Relaxed structures from a DFT study of Ga on Al's site near the interface of amorphous Al2O3 on amorphous InGaZn4O7

They can include metastable forms and reference structures, such as a clean host or a free molecule. Learned potentials proposed many of the starting structures, and made any amorphous part.

A periodic cell (Al51Ga12In11O155Zn44, charge +1, net moment 1 μB), relaxed in r2SCAN:
273
Lattice="11 0 0 0 11 0 0 0 25.5228" pbc="T T T"
O 2.177 0.312 0.036
Al 3.617 1.346 0.063
Zn 3.567 4.386 0.05
Zn 0.549 1.324 0.191
O 5.516 3.89 0.177
O 8.56 7.755 0.181
Zn 2.274 6.938 0.343
Al 10.678 4.581 0.359
Zn 10.522 7.905 0.43
Zn 5.09 8.639 0.382
Ga 6.648 0.504 0.508
O 7.003 9.733 0.588
In 7.558 5.824 0.659
O 3.207 8.825 0.794
Zn 8.619 2.313 1.417
O 6.015 7.205 1.449
O 2.994 5.595 1.453
O 3.96 1.867 1.723
O 10.424 1.56 1.838
O 6.878 1.368 2.12
O 7.761 3.994 2.067
O 0.865 7.607 2.103
In 7.753 8.463 2.123
O 10.847 4.478 2.156
In 5.706 3.198 2.271
Zn 4.464 6.514 2.386
Zn 1.352 5.713 2.582
O 8.703 6.619 2.593
Zn 2.364 8.88 2.618
Zn 10.719 10.898 2.781
O 9.547 9.369 2.971
Ga 3.051 0.949 3.058
O 1.677 10.667 3.063
Zn 0.327 2.778 3.171
O 4.869 4.872 3.34
Zn 10.476 7.67 3.524
In 8.944 4.823 3.64
O 3.803 7.905 3.636
O 6.964 9.604 3.669
Zn 6.321 0.62 3.843
O 2.154 2.422 3.821
O 4.403 10.978 3.844
O 5.508 2.494 4.381
Zn 5.276 8.949 4.428
O 1.952 5.478 4.457
Ga 8.67 10.021 4.61
O 10.193 3.365 4.723
In 3.412 3.852 4.662
O 10.3 0.173 4.795
Zn 5.731 5.762 4.844
O 0.938 8.376 4.864
O 9.95 6.314 5.059
Zn 2.621 7.314 5.095
Zn 1.062 10.332 5.146
O 7.558 5.023 5.277
O 7.699 0.455 5.37
O 6.343 7.39 5.599
Zn 4.306 0.53 5.709
In 0.377 4.832 5.753
O 8.912 8.654 5.825
Zn 9.443 1.581 5.911
Ga 8.127 6.865 5.921
O 4.651 4.641 6.098
O 2.451 0.229 6.188
In 6.458 3.241 6.151
O 5.106 9.771 6.193
O 1.838 3.58 6.647
In 10.754 7.961 6.598
O 3.311 7.758 6.86
Zn 6.674 10.808 6.912
O 5.413 1.458 7.046
Zn 1.525 1.653 6.996
O 8.197 2.475 7.143
Zn 5.369 8.197 7.272
O 0.597 6.18 7.426
Zn 2.779 9.611 7.442
O 0.777 9.483 7.507
O 10.705 1.494 7.57
O 8.732 6.879 7.742
Zn 4.68 5.1 7.972
O 6.274 4.053 8.199
Zn 2.358 6.797 8.225
O 6.719 9.545 8.403
Zn 9.732 2.881 8.548
Ga 1.986 3.829 8.509
O 5.603 6.744 8.511
Zn 4.238 1.189 8.578
Zn 0.045 10.858 8.629
Zn 7.004 2.349 8.774
Zn 7.31 5.627 8.85
O 2.556 2.104 8.867
Zn 10.253 5.734 8.927
O 3.864 10.293 8.924
O 3.123 5.124 9.111
In 8.372 8.496 9.169
O 8.797 4.481 9.329
O 0.395 4.01 9.386
O 9.497 10.167 9.657
O 5.705 1.402 9.915
O 2.363 7.725 9.857
O 8.565 2.052 10.053
Zn 5.68 10.222 10.063
O 10.406 7.169 10.224
O 1.159 10.974 10.247
O 7.512 7.056 10.403
Zn 5.504 7.258 10.381
In 2.833 9.603 10.699
Ga 8.55 0.385 10.806
In 2.143 1.702 10.972
Ga 1.053 7.269 11.037
Ga 8.413 3.682 11.101
Zn 3.447 5.115 11.229
O 4.772 8.833 11.222
O 6.592 3.924 11.313
O 7.177 10.333 11.298
Ga 5.403 2.491 11.368
Zn 0.398 4.392 11.355
Zn 10.776 10.004 11.402
O 3.695 3.192 11.457
Zn 8.956 6.934 11.731
O 3.503 0.316 11.778
O 9.598 4.942 11.818
O 4.936 6.144 11.922
O 1.675 5.766 12.011
O 1.171 8.817 12.025
O 0.707 2.659 12.136
O 9.751 0.429 12.18
O 9.368 8.659 12.593
Zn 6.458 5.302 12.764
O 8.436 2.649 12.857
Zn 4.757 7.853 12.979
Zn 7.721 9.591 13.008
O 5.637 1.639 13.095
Ga 10.168 1.997 13.124
Al 4.133 0.54 13.385
O 7.997 6.235 13.586
Zn 10.956 8.58 13.666
Zn 9.653 5.271 13.779
O 3.014 7.488 13.797
Al 1.969 6.058 13.997
Ga 7.102 2.429 14.104
Zn 1.563 2.684 14.138
Zn 4.304 3.261 14.075
O 6.36 8.328 14.089
O 2.712 4.423 14.196
O 0.184 6.669 14.177
O 3.186 1.66 14.25
O 6.175 4.081 14.321
O 4.274 9.991 14.278
O 0.191 1.247 14.398
O 10.507 3.717 14.375
O 7.207 10.659 14.582
O 1.145 9.619 14.811
Ga 2.831 8.9 14.947
Al 7.582 7.311 14.961
Al 5.797 9.771 15.245
Al 0.331 0.01 15.553
O 7.784 1.903 15.752
O 9.085 7.811 15.806
O 1.772 6.008 15.929
Al 8.108 0.194 15.974
O 4.326 5.703 16
Al 0.134 6.728 16.016
O 9.686 10.425 15.959
O 4.577 3.25 16.14
Al 10.739 3.769 16.1
Al 2.929 4.462 16.124
Al 5.882 4.785 16.053
O 1.478 3.256 16.237
O 6.808 6.384 16.215
O 5.317 0.16 16.543
O 10.082 5.411 16.564
O 3.205 8.388 16.655
O 6.401 8.913 16.689
O 7.379 4.16 16.981
Al 9.726 8.964 16.967
O 0.896 0.536 17.05
Al 4.824 1.788 17.096
O 0.326 8.185 17.07
O 9.834 2.86 17.239
Al 3.526 6.496 17.426
Al 1.607 2 17.516
Al 7.942 2.531 17.528
Al 8.543 5.362 17.541
O 7.72 0.046 17.725
Al 6.422 7.463 17.791
O 3.273 1.538 17.93
O 3.039 4.737 17.911
Al 1.898 8.634 17.871
Al 6.071 10.254 17.975
O 6.147 2.339 18.2
O 5.038 6.537 18.436
O 7.789 6.609 18.557
O 2.423 7.18 18.647
O 9.458 9.434 18.664
O 2.205 10.043 18.841
O 1.082 2.941 18.912
O 8.769 1.913 19.107
Al 10.189 3.074 19.104
O 9.172 4.581 19.093
O 5.958 8.82 19.066
Al 8.926 0.15 19.242
Al 3.316 0.351 19.248
O 5.076 0.136 19.322
Al 2.491 4.181 19.466
Al 5.731 3.101 19.719
O 3.927 3.115 20.096
O 6.456 4.692 20.061
O 1.134 5.285 20.083
Al 5.192 5.931 20.091
O 0.72 8.411 20.13
Al 9.99 8.508 20.061
Al 8.184 5.624 20.154
O 10.664 0.253 20.263
Al 2.023 6.95 20.351
Al 1.173 10.147 20.424
O 9.331 6.995 20.471
O 3.569 5.586 20.65
Al 5.029 8.65 20.572
O 7.741 10.805 20.559
O 2.436 0.433 20.792
Al 6.09 0.349 20.856
O 10.531 3.026 20.946
O 3.298 8.343 20.988
O 5.887 2.071 21.148
O 5.85 7.167 21.195
Al 0.571 4.352 21.437
O 9.515 9.188 21.649
Al 10.736 1.426 21.675
O 5.288 9.991 21.666
Al 4.234 2.638 21.846
O 8.371 5.546 22.033
O 2.19 3.752 22.067
O 1.825 6.64 22.155
Al 9.023 7.296 22.196
Al 8.394 10.485 22.23
O 0.949 10.062 22.36
O 9.225 1.127 22.525
Al 3.284 5.338 22.52
Al 2.345 0.319 22.584
O 3.951 1.153 22.78
O 4.708 4.085 22.822
Al 2.965 8.077 22.759
O 6.83 0.324 23.011
O 1.055 1.608 22.956
O 10.789 4.806 22.979
O 7.628 7.936 23.016
Al 5.967 7.224 23.089
O 4.203 6.836 23.174
Al 8.954 4.578 23.348
O 10.428 7.493 23.291
O 7.549 3.38 23.407
Al 10.61 9.313 23.377
Al 5.064 10.576 23.392
O 3.249 9.854 23.506
Al 7.895 1.661 23.555
Al 0.808 6.355 23.667
Al 1.639 3.26 23.79
O 8.96 9.949 23.901
Al 6.035 4.217 24.003
O 2.28 5.094 24.109
O 5.752 8.873 24.103
O 6.524 5.883 24.22
O 1.928 7.87 24.238
Al 7.697 8.891 24.559
O 3.013 2.731 24.78
Al 2.118 9.57 25.029
O 5.045 0.416 25.099
O 0.39 3.159 25.125
O 9.071 4.736 25.135
O 0.292 9.55 25.096
O 8.024 1.478 25.283
O 0.344 6.146 25.444

A periodic cell (Al51Ga12In11O155Zn44), relaxed in HSE06:
273
Lattice="11 0 0 0 11 0 0 0 25.5228" pbc="T T T"
Al 3.619 1.344 0.031
Zn 3.57 4.389 0.036
Zn 0.555 1.339 0.179
O 5.518 3.884 0.161
O 8.563 7.76 0.161
Al 10.689 4.587 0.329
Zn 2.239 6.975 0.361
Zn 10.518 7.909 0.419
Zn 5.091 8.634 0.36
Ga 6.645 0.497 0.492
O 7.005 9.729 0.56
In 7.576 5.826 0.658
O 3.203 8.841 0.766
Zn 8.62 2.293 1.409
O 2.998 5.612 1.419
O 6.012 7.202 1.41
O 3.96 1.859 1.688
O 10.436 1.554 1.821
O 6.871 1.36 2.097
O 7.775 3.978 2.054
O 10.871 4.479 2.112
O 0.873 7.602 2.088
In 7.75 8.452 2.098
In 5.723 3.195 2.257
Zn 4.465 6.523 2.372
O 8.655 6.585 2.54
Zn 1.366 5.701 2.567
Zn 2.372 8.902 2.607
Zn 10.724 10.896 2.79
O 9.54 9.359 2.934
Ga 3.059 0.962 3.046
O 1.684 10.685 3.036
Zn 0.337 2.794 3.151
O 4.875 4.875 3.3
Zn 10.495 7.698 3.533
In 8.942 4.824 3.631
O 3.799 7.914 3.615
O 6.96 9.582 3.621
O 4.404 0.015 3.84
Zn 6.309 0.644 3.849
O 2.182 2.45 3.79
O 5.549 2.544 4.354
O 1.964 5.463 4.44
Zn 5.295 8.938 4.433
In 3.444 3.859 4.629
Ga 8.641 10.006 4.579
O 10.213 3.395 4.682
O 10.273 0.156 4.776
Zn 5.761 5.712 4.828
O 0.924 8.377 4.861
O 9.967 6.301 5.011
Zn 2.611 7.315 5.074
Zn 1.012 10.321 5.196
O 7.673 0.42 5.346
O 7.585 5.016 5.276
O 6.346 7.365 5.55
Zn 4.258 0.464 5.727
In 0.391 4.83 5.731
O 8.926 8.621 5.757
Zn 9.42 1.54 5.93
Ga 8.122 6.86 5.896
O 4.643 4.638 6.08
O 2.406 0.221 6.205
In 6.447 3.216 6.179
O 5.098 9.74 6.191
In 10.738 7.933 6.589
O 1.807 3.585 6.672
O 3.242 7.733 6.847
Zn 6.637 10.808 6.908
O 5.371 1.457 7.016
Zn 1.52 1.662 7.034
O 8.187 2.451 7.142
Zn 5.317 8.131 7.222
O 0.563 6.16 7.415
O 0.73 9.467 7.485
Zn 2.756 9.588 7.456
O 10.701 1.47 7.595
O 8.74 6.915 7.717
Zn 4.688 5.118 7.968
O 6.26 4.046 8.185
Zn 2.326 6.792 8.239
Zn 9.706 2.86 8.547
Ga 1.975 3.837 8.526
O 5.606 6.76 8.526
O 6.775 9.664 8.452
Zn 4.24 1.184 8.577
Zn 0.038 10.833 8.648
Zn 7 2.371 8.802
Zn 7.316 5.633 8.827
O 2.56 2.122 8.892
O 3.836 10.302 8.919
Zn 10.257 5.722 8.957
O 3.119 5.126 9.11
In 8.334 8.52 9.127
O 8.794 4.472 9.339
O 0.401 4.01 9.422
O 9.507 10.129 9.703
O 5.688 1.415 9.93
O 2.368 7.738 9.863
O 8.568 2.047 10.081
Zn 5.711 10.251 10.091
O 10.466 7.123 10.271
O 1.177 10.966 10.254
O 7.546 7.097 10.4
Zn 5.536 7.279 10.388
In 2.856 9.614 10.692
Ga 8.571 0.377 10.828
In 2.148 1.694 10.977
Ga 8.428 3.683 11.107
Ga 1.101 7.263 11.073
Zn 3.478 5.111 11.235
O 4.775 8.848 11.231
Ga 5.405 2.481 11.39
O 6.612 3.896 11.36
Zn 0.408 4.396 11.386
Zn 10.793 9.973 11.397
O 7.172 10.412 11.383
O 3.703 3.186 11.485
Zn 8.987 6.954 11.718
O 3.491 0.323 11.808
O 9.601 4.935 11.844
O 4.96 6.146 11.935
O 1.202 8.814 12.05
O 1.709 5.76 12.05
O 9.8 0.426 12.176
O 0.73 2.652 12.158
O 9.395 8.652 12.635
Zn 6.472 5.298 12.785
O 8.467 2.642 12.899
Zn 4.761 7.863 12.97
Zn 7.748 9.594 13.029
O 5.631 1.653 13.134
Ga 10.191 1.975 13.123
Al 4.127 0.55 13.407
O 8.003 6.238 13.617
Zn 10.993 8.58 13.688
Zn 9.669 5.29 13.796
O 3.037 7.496 13.84
Al 2.005 6.061 14.028
Ga 7.121 2.429 14.122
Zn 4.314 3.251 14.101
O 6.362 8.335 14.108
Zn 1.565 2.701 14.156
O 2.734 4.43 14.239
O 0.228 6.678 14.231
O 3.18 1.661 14.278
O 4.282 10.01 14.309
O 10.559 3.76 14.4
O 6.19 4.074 14.35
O 0.173 1.278 14.452
O 7.228 10.654 14.618
O 1.163 9.647 14.841
Al 7.578 7.317 14.976
Ga 2.844 8.92 14.969
Al 5.811 9.773 15.253
Al 0.343 0.03 15.585
O 7.79 1.899 15.783
O 9.054 7.833 15.84
Al 8.116 0.193 16.005
O 4.347 5.694 16.026
O 1.823 6.017 15.984
O 9.702 10.439 15.994
Al 10.767 3.789 16.117
Al 5.897 4.784 16.065
Al 0.188 6.719 16.054
O 4.591 3.247 16.169
Al 2.962 4.449 16.153
O 6.814 6.385 16.234
O 1.498 3.268 16.272
O 5.332 0.168 16.564
O 10.106 5.432 16.598
O 3.203 8.393 16.674
O 6.368 8.907 16.704
O 7.394 4.169 16.989
Al 9.733 8.967 16.976
O 0.909 0.554 17.078
Al 4.843 1.787 17.122
O 0.332 8.188 17.083
O 9.849 2.892 17.25
Al 3.514 6.495 17.424
Al 1.624 2.013 17.54
Al 7.962 2.551 17.534
Al 8.553 5.372 17.549
O 7.725 0.016 17.745
Al 6.418 7.46 17.797
O 3.288 1.538 17.95
O 3.065 4.731 17.938
Al 1.903 8.633 17.884
Al 6.074 10.246 17.982
O 6.168 2.346 18.215
O 5.025 6.559 18.447
O 7.781 6.603 18.57
O 2.413 7.172 18.65
O 9.477 9.433 18.673
O 1.094 2.949 18.934
O 2.212 10.04 18.851
O 8.792 1.903 19.088
Al 10.198 3.079 19.104
O 9.167 4.58 19.103
O 5.978 8.821 19.08
Al 8.934 0.142 19.239
O 5.084 0.134 19.328
Al 3.325 0.343 19.255
Al 2.507 4.188 19.49
Al 5.738 3.103 19.727
O 3.942 3.113 20.108
O 6.451 4.695 20.062
O 1.137 5.289 20.085
Al 5.19 5.933 20.087
O 0.731 8.415 20.137
Al 10.003 8.509 20.065
Al 8.18 5.63 20.153
O 10.67 0.253 20.265
Al 2.031 6.947 20.351
Al 1.175 10.151 20.427
O 9.332 7.002 20.466
O 3.572 5.578 20.647
Al 5.042 8.642 20.571
O 7.754 10.81 20.559
O 2.442 0.428 20.792
Al 6.103 0.346 20.86
O 10.529 3.026 20.944
O 3.316 8.33 20.982
O 5.899 2.068 21.149
O 5.856 7.159 21.193
Al 0.571 4.351 21.429
O 9.521 9.19 21.645
Al 10.743 1.426 21.668
O 5.297 9.988 21.657
Al 4.252 2.632 21.848
O 2.19 3.755 22.047
O 8.375 5.551 22.022
O 1.838 6.639 22.145
Al 9.029 7.298 22.188
Al 8.407 10.489 22.224
O 0.947 10.076 22.357
O 9.234 1.129 22.522
Al 3.285 5.331 22.512
Al 2.347 0.321 22.581
Al 2.983 8.064 22.749
O 3.957 1.148 22.771
O 4.714 4.078 22.82
O 1.064 1.617 22.933
O 6.838 0.323 22.989
O 10.786 4.814 22.961
O 7.634 7.933 23.005
Al 5.978 7.215 23.081
O 4.215 6.821 23.164
Al 8.955 4.587 23.339
O 10.439 7.493 23.266
O 7.557 3.381 23.396
Al 10.616 9.308 23.363
Al 5.067 10.565 23.379
Al 7.897 1.661 23.541
O 3.257 9.845 23.479
Al 0.82 6.355 23.651
Al 1.646 3.266 23.77
O 8.965 9.946 23.887
Al 6.044 4.216 24
O 2.277 5.088 24.086
O 5.755 8.866 24.078
O 6.541 5.877 24.21
O 1.94 7.868 24.215
Al 7.7 8.889 24.544
O 3.012 2.734 24.762
Al 2.12 9.57 24.995
O 5.048 0.41 25.074
O 0.39 3.165 25.091
O 9.077 4.744 25.118
O 0.299 9.537 25.072
O 8.015 1.473 25.264
O 0.344 6.154 25.416
O 2.174 0.319 25.491

A periodic cell (Al51Ga12In11O155Zn44, charge -1, net moment 1 μB), relaxed in HSE06:
273
Lattice="11 0 0 0 11 0 0 0 25.5228" pbc="T T T"
Al 3.615 1.341 0.018
Zn 3.561 4.385 0.044
O 5.505 3.875 0.15
Zn 0.552 1.342 0.186
O 8.559 7.755 0.158
Al 10.68 4.581 0.328
Zn 2.213 6.986 0.389
Zn 10.507 7.9 0.442
Zn 5.084 8.627 0.367
Ga 6.634 0.489 0.497
O 7 9.721 0.56
In 7.564 5.811 0.669
O 3.196 8.851 0.763
Zn 8.608 2.283 1.417
O 2.991 5.61 1.417
O 5.998 7.199 1.404
O 3.953 1.849 1.673
O 10.424 1.541 1.804
O 7.754 3.967 2.041
O 6.861 1.351 2.095
O 10.867 4.466 2.106
O 0.878 7.593 2.081
In 7.744 8.438 2.108
In 5.708 3.19 2.269
Zn 4.461 6.511 2.383
O 8.626 6.558 2.518
Zn 1.365 5.675 2.583
Zn 2.38 8.897 2.616
Zn 10.711 10.886 2.775
O 9.546 9.334 2.937
Ga 3.061 0.964 3.045
O 1.683 10.681 3.02
Zn 0.326 2.779 3.156
O 4.862 4.864 3.31
Zn 10.518 7.692 3.545
In 8.927 4.807 3.627
O 3.803 7.912 3.617
O 6.972 9.583 3.627
O 4.407 0.006 3.83
O 2.173 2.438 3.787
Zn 6.32 0.643 3.856
O 5.55 2.529 4.362
Zn 5.298 8.945 4.431
O 1.952 5.466 4.454
Ga 8.655 10.004 4.593
O 10.191 3.37 4.686
In 3.423 3.852 4.668
O 10.285 0.152 4.762
Zn 5.763 5.714 4.826
O 0.945 8.394 4.859
O 9.952 6.319 4.996
Zn 2.619 7.301 5.082
Zn 1.052 10.348 5.131
O 7.688 0.427 5.345
O 7.583 5.008 5.278
O 6.361 7.371 5.538
Zn 4.273 0.483 5.717
In 0.371 4.822 5.746
O 8.932 8.643 5.806
Zn 9.434 1.573 5.899
Ga 8.139 6.86 5.891
O 4.66 4.645 6.09
O 2.417 0.22 6.196
In 6.457 3.225 6.181
O 5.105 9.75 6.192
In 10.767 7.961 6.59
O 1.841 3.585 6.666
O 3.26 7.73 6.851
Zn 6.649 10.817 6.905
O 5.382 1.462 7.023
Zn 1.525 1.666 7.015
O 8.193 2.447 7.149
Zn 5.32 8.121 7.202
O 0.572 6.178 7.419
Zn 2.779 9.596 7.442
O 0.77 9.445 7.547
O 10.712 1.469 7.589
O 8.722 6.884 7.722
Zn 4.696 5.124 7.972
O 6.265 4.045 8.204
Zn 2.329 6.803 8.247
Zn 9.71 2.867 8.528
Ga 1.988 3.839 8.522
O 5.613 6.77 8.527
O 6.786 9.69 8.462
Zn 4.244 1.188 8.572
Zn 0.046 10.839 8.644
Zn 7.005 2.36 8.796
Zn 7.326 5.633 8.811
O 2.572 2.126 8.911
Zn 10.267 5.724 8.94
O 3.847 10.306 8.925
O 3.131 5.124 9.126
In 8.337 8.515 9.088
O 8.806 4.474 9.349
O 0.417 4.01 9.426
O 9.511 10.12 9.706
O 5.688 1.42 9.936
O 2.408 7.717 9.894
O 8.58 2.045 10.085
Zn 5.716 10.256 10.091
O 10.488 7.107 10.281
O 1.181 10.967 10.265
O 7.554 7.113 10.4
Zn 5.545 7.29 10.384
In 2.861 9.617 10.685
Ga 8.573 0.369 10.818
In 2.154 1.698 10.977
Ga 8.438 3.685 11.098
Ga 1.119 7.253 11.082
Zn 3.488 5.116 11.215
O 4.782 8.855 11.238
Ga 5.415 2.481 11.395
O 6.626 3.89 11.378
Zn 0.412 4.398 11.38
Zn 10.795 9.956 11.377
O 7.162 10.439 11.402
O 3.718 3.193 11.535
Zn 8.999 6.955 11.698
O 3.49 0.324 11.816
O 9.606 4.935 11.851
O 4.968 6.148 11.934
O 1.717 5.754 12.072
O 1.204 8.809 12.055
O 9.797 0.402 12.177
O 0.728 2.649 12.162
O 9.391 8.64 12.646
Zn 6.482 5.303 12.78
O 8.483 2.644 12.914
Zn 4.762 7.862 12.963
Zn 7.75 9.594 13.024
O 5.632 1.653 13.147
Ga 10.194 1.949 13.104
Al 4.122 0.557 13.412
O 8.004 6.233 13.629
Zn 10.995 8.583 13.684
Zn 9.672 5.294 13.794
O 3.042 7.498 13.848
Al 2.009 6.063 14.026
Ga 7.124 2.432 14.122
Zn 4.306 3.258 14.062
O 6.357 8.334 14.111
Zn 1.553 2.715 14.153
O 0.24 6.689 14.249
O 3.169 1.667 14.281
O 6.19 4.075 14.349
O 2.735 4.434 14.254
O 4.279 10.017 14.315
O 10.593 3.793 14.412
O 0.155 1.293 14.465
O 7.23 10.646 14.624
O 1.162 9.656 14.84
Al 7.576 7.318 14.976
Ga 2.842 8.927 14.966
Al 5.809 9.77 15.251
Al 0.341 0.037 15.586
O 7.787 1.897 15.788
O 9.038 7.842 15.852
Al 8.114 0.192 16.008
O 4.351 5.692 16.029
O 1.839 6.023 16.004
O 9.703 10.445 16
Al 10.778 3.803 16.127
Al 5.899 4.783 16.057
Al 0.206 6.72 16.066
O 4.589 3.244 16.161
Al 2.976 4.436 16.155
O 6.814 6.385 16.238
O 1.504 3.269 16.283
O 5.33 0.17 16.566
O 10.115 5.444 16.617
O 3.199 8.402 16.674
O 6.347 8.904 16.707
O 7.397 4.172 16.983
Al 9.731 8.971 16.976
O 0.911 0.555 17.081
Al 4.842 1.788 17.117
O 0.332 8.197 17.083
O 9.851 2.901 17.25
Al 3.498 6.492 17.415
Al 1.625 2.013 17.545
Al 7.963 2.557 17.529
Al 8.549 5.38 17.548
O 7.721 0.004 17.747
Al 6.408 7.459 17.796
O 3.071 4.723 17.944
Al 1.904 8.64 17.885
O 3.289 1.536 17.952
Al 6.067 10.245 17.984
O 6.168 2.348 18.211
O 5.011 6.565 18.447
O 7.769 6.603 18.574
O 2.402 7.173 18.646
O 9.479 9.432 18.675
O 1.091 2.945 18.94
O 2.212 10.042 18.856
O 8.792 1.899 19.079
Al 10.194 3.08 19.103
O 9.157 4.578 19.103
O 5.977 8.821 19.083
Al 8.929 0.138 19.238
O 5.084 0.134 19.334
Al 3.326 0.345 19.262
Al 2.506 4.187 19.498
Al 5.732 3.098 19.725
O 3.938 3.103 20.109
O 6.442 4.691 20.057
O 1.128 5.29 20.08
Al 5.182 5.93 20.082
O 0.728 8.417 20.139
Al 10.001 8.508 20.067
Al 8.171 5.63 20.154
O 10.667 0.254 20.265
Al 2.025 6.947 20.349
Al 1.172 10.152 20.433
O 9.329 6.999 20.463
O 3.564 5.57 20.641
Al 5.039 8.635 20.571
O 7.753 10.809 20.558
O 2.439 0.424 20.798
Al 6.103 0.342 20.874
O 10.518 3.027 20.941
O 3.313 8.322 20.979
O 5.899 2.067 21.147
O 5.853 7.151 21.19
Al 0.561 4.353 21.426
O 9.517 9.188 21.643
Al 10.737 1.428 21.668
O 5.293 9.978 21.657
Al 4.251 2.626 21.848
O 2.181 3.756 22.036
O 8.366 5.55 22.018
O 1.833 6.637 22.141
Al 9.025 7.295 22.187
Al 8.406 10.486 22.225
O 0.939 10.076 22.361
O 9.229 1.127 22.522
Al 3.279 5.325 22.511
Al 2.341 0.32 22.59
O 3.955 1.142 22.768
O 4.709 4.075 22.811
Al 2.98 8.057 22.75
O 1.059 1.62 22.922
O 6.832 0.32 22.975
O 10.775 4.816 22.953
O 7.63 7.933 23.001
Al 5.975 7.208 23.082
O 4.212 6.814 23.156
Al 8.944 4.587 23.338
O 10.438 7.49 23.258
O 7.549 3.377 23.388
Al 10.611 9.302 23.373
Al 5.062 10.55 23.381
Al 7.889 1.658 23.542
O 3.253 9.835 23.47
Al 0.818 6.352 23.655
Al 1.641 3.267 23.766
O 8.959 9.943 23.887
Al 6.035 4.212 23.999
O 2.269 5.083 24.077
O 5.748 8.858 24.078
O 6.54 5.87 24.201
O 1.94 7.858 24.217
Al 7.697 8.883 24.55
O 3.012 2.734 24.748
Al 2.113 9.564 24.992
O 5.042 0.399 25.066
O 0.387 3.165 25.081
O 9.07 4.739 25.112
O 0.294 9.523 25.075
O 8 1.466 25.259
O 2.166 0.322 25.447
O 0.334 6.149 25.412
